Relaxed structures: Fd-3m YNi2(111) on Fm-3m LiCl(100)

3 cells of YNi2(111) on 5 of LiCl(100), with [10-1] along [001]; the film is strained by +1.2% and −2.6% in the plane and +0.7% along its normal. The learned potential PET-MAD placed the film on the substrate, for up to three pairs of terminations. DFT then relaxed up to 6 Å on each side of the interface, with the rest of the substrate held and the rest of the film rigid, and the same atoms of each slab alone.

The interface (40 Cl, 40 Li, 36 Ni and 18 Y atoms), relaxed in r2SCAN+rVV10:
134
Lattice="3.5939 3.5939 0 -10.7818 7.1879 0 0 0 46.08" pbc="T T F"
Cl -3.591 3.591 7.132
Cl 0.003 3.591 7.132
Cl -10.779 7.185 7.132
Cl -7.185 7.185 7.132
Cl -3.591 7.185 7.132
Li -1.794 1.8 7.308
Li 1.8 1.8 7.308
Li -5.388 5.394 7.308
Li -1.794 5.394 7.308
Li -5.388 8.988 7.308
Cl -1.797 1.794 9.739
Li -3.585 3.6 9.673
Li 0.009 3.6 9.673
Cl -5.391 5.388 9.739
Cl -1.797 5.388 9.739
Li -10.773 7.194 9.673
Li -7.179 7.194 9.673
Li -3.585 7.194 9.673
Cl -8.985 8.982 9.739
Cl -5.391 8.982 9.739
Cl 0 0 12.257
Li -1.797 1.797 12.257
Li 1.797 1.797 12.257
Cl -3.594 3.594 12.257
Cl 0 3.594 12.257
Li -5.391 5.391 12.257
Li -1.797 5.391 12.257
Cl -7.188 7.188 12.257
Cl -3.594 7.188 12.257
Li -5.391 8.985 12.257
Li 0 0 14.799
Cl -1.797 1.797 14.799
Cl 1.797 1.797 14.799
Li -3.594 3.594 14.799
Li 0 3.594 14.799
Cl -5.391 5.391 14.799
Cl -1.797 5.391 14.799
Li -7.188 7.188 14.799
Li -3.594 7.188 14.799
Cl -5.391 8.985 14.799
Cl 0 0 17.34
Li -1.797 1.797 17.34
Li 1.797 1.797 17.34
Cl -3.594 3.594 17.34
Cl 0 3.594 17.34
Li -5.391 5.391 17.34
Li -1.797 5.391 17.34
Cl -7.188 7.188 17.34
Cl -3.594 7.188 17.34
Li -5.391 8.985 17.34
Li 0 0 19.881
Cl -1.797 1.797 19.881
Cl 1.797 1.797 19.881
Li -3.594 3.594 19.881
Li 0 3.594 19.881
Cl -5.391 5.391 19.881
Cl -1.797 5.391 19.881
Li -7.188 7.188 19.881
Li -3.594 7.188 19.881
Cl -5.391 8.985 19.881
Li 1.769 1.79 22.385
Li -1.826 1.906 22.412
Cl -3.601 3.61 22.392
Cl 3.574 3.582 22.407
Li -5.36 5.27 22.422
Cl -7.249 7.128 22.384
Li -5.481 8.942 22.373
Cl 0.049 3.628 22.459
Li -1.79 5.397 22.542
Cl -3.626 7.144 22.459
Cl -1.61 1.861 24.848
Li -7.415 6.9 24.801
Cl -5.589 8.883 24.817
Li -3.928 7.08 24.883
Li -0.031 0.042 24.954
Li 0.086 3.941 24.985
Cl -5.626 5.377 25.179
Cl -1.756 5.534 25.276
Cl -8.919 8.805 25.316
Li -3.025 4.459 27.005
Ni -0.451 5.154 27.324
Ni -5.009 6.447 27.317
Ni -9.65 7.789 27.336
Y -6.808 8.694 27.523
Y -1.118 2.14 27.554
Y -2.346 7.387 27.588
Ni -3.481 3.035 29.186
Ni 3.187 3.656 29.209
Ni 0.718 4.208 29.166
Ni -4.035 5.428 29.241
Ni -8.778 6.662 29.238
Ni -4.635 7.843 29.211
Ni 1.41 1.881 29.294
Ni -1.685 4.781 29.261
Ni -6.447 6.06 29.255
Y -1.052 2.449 30.717
Y -2.258 7.213 30.741
Y -7.033 8.444 30.712
Ni 1.771 3.282 31.265
Ni -3.065 4.41 31.269
Ni -7.841 5.607 31.276
Y -0.227 5.211 31.777
Y -5.041 6.405 31.783
Y -9.801 7.627 31.781
Ni -1.425 1.019 33.322
Ni 0.371 2.82 33.323
Ni -2.025 3.419 33.324
Ni -4.421 4.018 33.323
Ni -6.816 4.617 33.324
Ni -2.623 5.811 33.322
Ni -7.415 7.009 33.322
Ni -5.619 8.809 33.323
Ni -8.014 9.408 33.324
Y -0.232 5.219 34.849
Y -5.024 6.417 34.849
Y -9.815 7.615 34.849
Ni -1.017 2.411 35.367
Ni -2.215 7.203 35.367
Ni -7.007 8.401 35.367
Y 1.789 3.2 35.88
Y -3.003 4.398 35.88
Y -7.794 5.596 35.88
Ni -0.006 1.401 37.411
Ni -2.406 2.004 37.405
Ni -0.609 3.794 37.402
Ni -5.401 4.992 37.402
Ni -1.204 6.193 37.411
Ni -3.604 6.796 37.405
Ni -5.996 7.391 37.411
Ni -8.396 7.994 37.405
Ni -6.599 9.784 37.402
Y 1.786 3.219 38.931
Y -3.006 4.417 38.931
Y -7.798 5.615 38.931

The strained slab of Fd-3m YNi2(111) alone (36 Ni and 18 Y atoms), relaxed in r2SCAN+rVV10:
54
Lattice="3.5939 3.5939 0 -10.7818 7.1879 0 0 0 25.6" pbc="T T F"
Ni -0.295 5.27 7.045
Ni -5.086 6.468 7.045
Ni -9.879 7.666 7.045
Y -1.108 2.49 7.111
Y -2.305 7.283 7.111
Y -7.096 8.482 7.111
Ni 1.321 1.875 8.877
Ni -3.47 3.073 8.876
Ni 3.097 3.651 8.875
Ni 0.723 4.249 8.882
Ni -1.695 4.85 8.875
Ni -4.069 5.447 8.882
Ni -6.487 6.047 8.875
Ni -8.861 6.645 8.882
Ni -4.669 7.865 8.877
Y -1.08 2.458 10.322
Y -2.278 7.249 10.323
Y -7.071 8.447 10.323
Ni 1.725 3.246 10.909
Ni -3.067 4.444 10.909
Ni -7.859 5.642 10.909
Y -0.259 5.232 11.401
Y -5.051 6.43 11.401
Y -9.844 7.628 11.401
Ni -1.458 1.036 12.947
Ni 0.337 2.837 12.947
Ni -2.058 3.436 12.949
Ni -4.454 4.035 12.947
Ni -6.85 4.634 12.949
Ni -2.656 5.828 12.947
Ni -7.448 7.026 12.947
Ni -5.652 8.827 12.947
Ni -8.048 9.426 12.949
Y -0.265 5.236 14.473
Y -5.057 6.434 14.473
Y -9.849 7.632 14.473
Ni -1.05 2.428 14.992
Ni -2.248 7.22 14.992
Ni -7.04 8.418 14.992
Y 1.756 3.217 15.505
Y -3.036 4.415 15.505
Y -7.828 5.613 15.505
Ni -0.04 1.418 17.036
Ni -2.439 2.021 17.03
Ni -0.642 3.811 17.027
Ni -5.434 5.009 17.027
Ni -1.238 6.21 17.036
Ni -3.637 6.813 17.03
Ni -6.03 7.408 17.036
Ni -8.429 8.011 17.03
Ni -6.632 9.801 17.027
Y 1.753 3.236 18.556
Y -3.039 4.434 18.556
Y -7.831 5.632 18.556

The interface (40 Cl, 40 Li, 36 Ni and 18 Y atoms), relaxed in r2SCAN+rVV10:
134
Lattice="3.5939 3.5939 0 -10.7818 7.1879 0 0 0 46.08" pbc="T T F"
Cl -3.591 3.591 6.951
Cl 0.003 3.591 6.951
Cl -10.779 7.185 6.951
Cl -7.185 7.185 6.951
Cl -3.591 7.185 6.951
Li -1.794 1.8 7.127
Li 1.8 1.8 7.127
Li -5.388 5.394 7.127
Li -1.794 5.394 7.127
Li -5.388 8.988 7.127
Li -3.585 3.6 9.492
Li 0.009 3.6 9.492
Li -10.773 7.194 9.492
Li -7.179 7.194 9.492
Li -3.585 7.194 9.492
Cl -1.797 1.794 9.558
Cl -5.391 5.388 9.558
Cl -1.797 5.388 9.558
Cl -8.985 8.982 9.558
Cl -5.391 8.982 9.558
Cl 0 0 12.076
Li -1.797 1.797 12.076
Li 1.797 1.797 12.076
Cl -3.594 3.594 12.076
Cl 0 3.594 12.076
Li -5.391 5.391 12.076
Li -1.797 5.391 12.076
Cl -7.188 7.188 12.076
Cl -3.594 7.188 12.076
Li -5.391 8.985 12.076
Li 0 0 14.618
Cl -1.797 1.797 14.618
Cl 1.797 1.797 14.618
Li -3.594 3.594 14.618
Li 0 3.594 14.618
Cl -5.391 5.391 14.618
Cl -1.797 5.391 14.618
Li -7.188 7.188 14.618
Li -3.594 7.188 14.618
Cl -5.391 8.985 14.618
Cl 0 0 17.159
Li -1.797 1.797 17.159
Li 1.797 1.797 17.159
Cl -3.594 3.594 17.159
Cl 0 3.594 17.159
Li -5.391 5.391 17.159
Li -1.797 5.391 17.159
Cl -7.188 7.188 17.159
Cl -3.594 7.188 17.159
Li -5.391 8.985 17.159
Li 0 0 19.7
Cl -1.797 1.797 19.7
Cl 1.797 1.797 19.7
Li -3.594 3.594 19.7
Li 0 3.594 19.7
Cl -5.391 5.391 19.7
Cl -1.797 5.391 19.7
Li -7.188 7.188 19.7
Li -3.594 7.188 19.7
Cl -5.391 8.985 19.7
Li -1.869 1.658 22.161
Cl -3.629 3.465 22.238
Cl -0.039 3.452 22.21
Li -1.965 5.362 22.232
Li -8.954 8.809 22.169
Cl -3.59 7.134 22.264
Cl -7.215 7.157 22.268
Cl -7.237 10.707 22.274
Li -5.48 5.439 22.416
Li -5.304 8.851 22.436
Li -0.261 3.238 24.539
Li -3.811 3.245 24.563
Li -7.338 10.439 24.619
Cl -1.948 1.511 24.838
Cl -1.781 5.016 24.869
Cl -5.5 8.987 25.023
Cl -5.077 5.22 25.132
Cl 1.532 1.748 25.159
Li -5.479 7.232 26.716
Li -6.338 4.513 26.891
Y -8.737 6.975 27.306
Y -3.098 4.936 27.394
Y 1.313 4.017 27.494
Ni -5.996 5.728 28.95
Ni -4.167 7.45 28.9
Ni -0.57 2.133 29.016
Ni -2.947 2.702 29.041
Ni -1.741 6.891 28.963
Ni -6.595 8.132 28.956
Ni -7.197 10.519 29.009
Ni -1.08 4.493 29.069
Ni -8.971 8.804 29.124
Y -8.344 6.244 30.392
Y -3.614 5.12 30.462
Y 1.223 3.901 30.603
Ni -0.778 5.902 31.044
Ni -5.547 7.078 30.992
Ni 0.42 1.075 31.056
Y -1.581 3.099 31.58
Y -6.354 4.268 31.571
Y -7.515 9.02 31.588
Ni -0.958 0.673 33.095
Ni 0.84 2.466 33.094
Ni -3.952 3.664 33.094
Ni 0.24 4.866 33.096
Ni -2.156 5.465 33.095
Ni -4.552 6.064 33.096
Ni -6.948 6.663 33.095
Ni -9.344 7.262 33.096
Ni -5.15 8.456 33.094
Y -1.558 3.069 34.645
Y -6.35 4.267 34.645
Y -7.548 9.059 34.645
Ni 1.246 3.859 35.118
Ni -3.546 5.057 35.118
Ni -8.337 6.255 35.118
Y 0.462 1.05 35.711
Y -0.736 5.841 35.711
Y -5.528 7.04 35.711
Ni -1.941 1.631 37.165
Ni 2.245 2.86 37.157
Ni -0.121 3.452 37.162
Ni -2.547 4.058 37.157
Ni -4.913 4.65 37.162
Ni -7.339 5.256 37.157
Ni -3.139 6.423 37.165
Ni -7.931 7.621 37.165
Ni -6.111 9.442 37.162
Y 0.478 1.036 38.924
Y -0.72 5.828 38.924
Y -5.512 7.026 38.924
Ni -1.522 3.045 38.998
Ni -6.314 4.243 38.998
Ni -7.512 9.035 38.998

The strained slab of Fd-3m YNi2(111) alone (36 Ni and 18 Y atoms), relaxed in r2SCAN+rVV10:
54
Lattice="3.5939 3.5939 0 -10.7818 7.1879 0 0 0 25.6" pbc="T T F"
Y 1.194 3.611 7.047
Y -3.614 4.866 7.047
Y -8.375 6.071 7.056
Ni -0.628 1.856 8.575
Ni -3.01 2.445 8.574
Ni -1.226 4.234 8.577
Ni -6.009 5.44 8.58
Ni -1.822 6.646 8.569
Ni -4.207 7.254 8.586
Ni -6.611 7.849 8.574
Ni -9 8.441 8.581
Ni -7.2 10.231 8.583
Y 1.174 3.654 10.088
Y -3.618 4.847 10.09
Y -8.409 6.042 10.104
Ni 0.382 0.847 10.597
Ni -0.817 5.638 10.597
Ni -5.605 6.835 10.598
Y -1.598 2.831 11.135
Y -2.793 7.617 11.138
Y -7.593 8.82 11.138
Ni 0.796 2.227 12.663
Ni -3.996 3.425 12.663
Ni 2.592 4.027 12.663
Ni 0.197 4.626 12.665
Ni -2.2 5.225 12.663
Ni -4.595 5.824 12.665
Ni -6.992 6.423 12.663
Ni -9.387 7.022 12.665
Ni -5.194 8.216 12.663
Y -1.602 2.829 14.214
Y -2.8 7.621 14.214
Y -7.592 8.819 14.214
Ni 1.203 3.619 14.687
Ni -3.589 4.817 14.687
Ni -8.381 6.015 14.687
Y 0.418 0.81 15.28
Y -0.78 5.602 15.28
Y -5.572 6.8 15.28
Ni -1.985 1.391 16.733
Ni 2.201 2.62 16.726
Ni -0.165 3.212 16.731
Ni -2.591 3.818 16.726
Ni -4.957 4.41 16.731
Ni -7.383 5.016 16.726
Ni -3.183 6.183 16.733
Ni -7.975 7.381 16.733
Ni -6.155 9.202 16.731
Y 0.434 0.796 18.492
Y -0.764 5.588 18.492
Y -5.556 6.786 18.492
Ni -1.566 2.806 18.566
Ni -2.764 7.598 18.566
Ni -7.556 8.796 18.566

The interface (40 Cl, 40 Li, 36 Ni and 18 Y atoms), relaxed in r2SCAN+rVV10:
134
Lattice="3.5939 3.5939 0 -10.7818 7.1879 0 0 0 46.08" pbc="T T F"
Cl -3.591 3.591 7.124
Cl 0.003 3.591 7.124
Cl -10.779 7.185 7.124
Cl -7.185 7.185 7.124
Cl -3.591 7.185 7.124
Li -1.794 1.8 7.301
Li 1.8 1.8 7.301
Li -5.388 5.394 7.301
Li -1.794 5.394 7.301
Li -5.388 8.988 7.301
Cl -1.797 1.794 9.731
Li -3.585 3.6 9.665
Li 0.009 3.6 9.665
Cl -5.391 5.388 9.731
Cl -1.797 5.388 9.731
Li -10.773 7.194 9.665
Li -7.179 7.194 9.665
Li -3.585 7.194 9.665
Cl -8.985 8.982 9.731
Cl -5.391 8.982 9.731
Cl 0 0 12.25
Li -1.797 1.797 12.25
Li 1.797 1.797 12.25
Cl -3.594 3.594 12.25
Cl 0 3.594 12.25
Li -5.391 5.391 12.25
Li -1.797 5.391 12.25
Cl -7.188 7.188 12.25
Cl -3.594 7.188 12.25
Li -5.391 8.985 12.25
Li 0 0 14.791
Cl -1.797 1.797 14.791
Cl 1.797 1.797 14.791
Li -3.594 3.594 14.791
Li 0 3.594 14.791
Cl -5.391 5.391 14.791
Cl -1.797 5.391 14.791
Li -7.188 7.188 14.791
Li -3.594 7.188 14.791
Cl -5.391 8.985 14.791
Cl 0 0 17.332
Li -1.797 1.797 17.332
Li 1.797 1.797 17.332
Cl -3.594 3.594 17.332
Cl 0 3.594 17.332
Li -5.391 5.391 17.332
Li -1.797 5.391 17.332
Cl -7.188 7.188 17.332
Cl -3.594 7.188 17.332
Li -5.391 8.985 17.332
Li 0 0 19.874
Cl -1.797 1.797 19.874
Cl 1.797 1.797 19.874
Li -3.594 3.594 19.874
Li 0 3.594 19.874
Cl -5.391 5.391 19.874
Cl -1.797 5.391 19.874
Li -7.188 7.188 19.874
Li -3.594 7.188 19.874
Cl -5.391 8.985 19.874
Cl -0.034 3.628 22.308
Li -1.848 5.443 22.33
Cl -7.147 10.742 22.341
Li -1.804 1.805 22.362
Li -8.876 8.877 22.416
Li -5.328 8.922 22.393
Cl -3.632 3.633 22.507
Li -5.43 5.43 22.475
Cl -7.151 7.15 22.465
Cl -3.58 7.174 22.523
Li 0.133 3.465 24.615
Li -0.09 0.092 24.672
Cl -1.763 1.764 24.801
Cl 1.745 1.848 24.893
Li -3.481 3.481 24.97
Cl -1.521 5.116 25.285
Cl -5.233 5.236 25.46
Cl -5.729 9.321 25.598
Li -7.527 7.519 26.18
Li -3.056 6.642 26.269
Y -0.831 4.423 27.977
Y -6.599 10.184 28.112
Y -5.451 5.447 28.185
Ni -1.472 1.465 28.935
Ni -2.668 6.258 28.943
Ni -7.447 7.441 28.95
Y 1.285 2.301 29.362
Y -3.424 3.421 29.538
Y -4.617 8.206 29.483
Ni -0.429 0.423 30.884
Ni -1.026 2.859 30.926
Ni 0.732 4.616 30.927
Ni -1.624 5.214 30.919
Ni -6.42 6.417 30.939
Ni -8.858 7.026 30.904
Ni -7.031 8.854 30.903
Ni -5.821 4.053 30.955
Ni -4.056 5.819 30.956
Y 1.362 2.228 32.455
Y -4.64 8.23 32.523
Y -3.426 3.423 32.551
Ni -0.628 4.219 33.018
Ni -5.424 5.421 33.025
Ni -6.621 10.211 33.007
Y -1.398 1.396 33.493
Y -2.613 6.205 33.507
Y -7.413 7.41 33.502
Ni 0.376 3.215 35.061
Ni -2.004 3.809 35.059
Ni -4.416 4.412 35.061
Ni -6.796 5.007 35.059
Ni -0.218 5.591 35.058
Ni -5.01 6.789 35.058
Ni -9.802 7.987 35.058
Ni -5.614 9.204 35.061
Ni -7.994 9.799 35.059
Y -1.41 1.407 36.6
Y -2.608 6.199 36.6
Y -7.4 7.397 36.6
Ni 1.388 2.202 37.054
Ni -3.404 3.4 37.054
Ni -4.602 8.192 37.054
Y -0.593 4.184 37.93
Y -5.385 5.382 37.93
Y -6.583 10.173 37.93
Ni -0.004 1.783 39.011
Ni -2.39 2.384 39.005
Ni 1.805 3.591 39.012
Ni -2.987 4.789 39.012
Ni -7.779 5.987 39.012
Ni -1.202 6.574 39.011
Ni -3.588 7.176 39.005
Ni -5.994 7.772 39.011
Ni -8.38 8.374 39.005

The strained slab of Fd-3m YNi2(111) alone (36 Ni and 18 Y atoms), relaxed in r2SCAN+rVV10:
54
Lattice="3.5939 3.5939 0 -10.7818 7.1879 0 0 0 24" pbc="T T F"
Y -0.67 4.259 6.511
Y -5.464 5.453 6.511
Y -6.656 10.25 6.512
Ni -1.43 1.429 7.337
Ni -2.63 6.219 7.337
Ni -7.423 7.416 7.337
Y 1.368 2.228 7.86
Y -3.425 3.423 7.861
Y -4.626 8.211 7.861
Ni -0.404 0.404 9.307
Ni -1.009 2.842 9.31
Ni -5.802 4.039 9.309
Ni 0.752 4.603 9.311
Ni -1.603 5.195 9.307
Ni -4.041 5.8 9.312
Ni -6.395 6.392 9.307
Ni -8.833 6.998 9.311
Ni -7 8.832 9.309
Y 1.377 2.215 10.903
Y -3.415 3.413 10.905
Y -4.613 8.205 10.904
Ni -0.61 4.203 11.402
Ni -5.403 5.401 11.402
Ni -6.601 10.193 11.402
Y -1.394 1.394 11.888
Y -2.593 6.186 11.888
Y -7.385 7.384 11.888
Ni 0.392 3.201 13.447
Ni -1.988 3.796 13.445
Ni -4.4 4.399 13.447
Ni -6.78 4.993 13.445
Ni -0.202 5.578 13.444
Ni -4.994 6.776 13.444
Ni -9.786 7.974 13.444
Ni -5.598 9.191 13.447
Ni -7.978 9.785 13.445
Y -1.394 1.394 14.986
Y -2.592 6.186 14.986
Y -7.384 7.383 14.986
Ni 1.404 2.188 15.441
Ni -3.388 3.386 15.441
Ni -4.586 8.178 15.441
Y -0.577 4.17 16.317
Y -5.369 5.368 16.317
Y -6.567 10.16 16.317
Ni 0.012 1.769 17.397
Ni -2.374 2.37 17.391
Ni 1.821 3.578 17.398
Ni -2.971 4.776 17.398
Ni -7.763 5.974 17.398
Ni -1.186 6.561 17.397
Ni -3.572 7.162 17.391
Ni -5.978 7.759 17.397
Ni -8.364 8.36 17.391
